Relaxed crystal structures

PdN2 (Pa-3), relaxed in r2SCAN:
{"group": "Pa-3", "cell": {"a": 5.03}, "sites": [["Pd", "4a", 0, 0, 0], ["N", "8c", 0.4304, 0.4304, 0.4304]]}
